Relaxed surfaces of Ta3C2 (P63/mmc)

Miller indices refer to the conventional cell with roughly a = 3.1 Å, c = 15.3 Å. A slab's termination, or an adsorbate's site, needn't be the most stable one. Unless it was free, the lattice is the bulk crystal's, which may come from another functional.

A (0001) slab with Ta beyond the crystal's formula (4 C and 7 Ta atoms), relaxed in r2SCAN:
11
Lattice="3.1274 0 0 -1.5637 2.7084 0 0 0 29.9417" pbc="T T F"
Ta 1.564 0.903 7.528
C 0 0 8.734
Ta 0 1.806 9.973
Ta 1.564 0.903 12.431
C 0 0 13.603
Ta 0 1.806 14.971
C 0 0 16.338
Ta 1.564 0.903 17.51
Ta 0 1.806 19.968
C 0 0 21.207
Ta 1.564 0.903 22.414

A (0001) slab (4 C and 6 Ta atoms), relaxed in r2SCAN:
10
Lattice="3.1274 0 0 -1.5637 2.7084 0 0 0 27.5144" pbc="T T F"
Ta 1.564 0.903 7.502
C 0 0 8.608
Ta 0 1.806 9.986
C 0 0 11.354
Ta 1.564 0.903 12.555
Ta 0 1.806 14.96
C 0 0 16.16
Ta 1.564 0.903 17.529
C 0 0 18.906
Ta 0 1.806 20.012
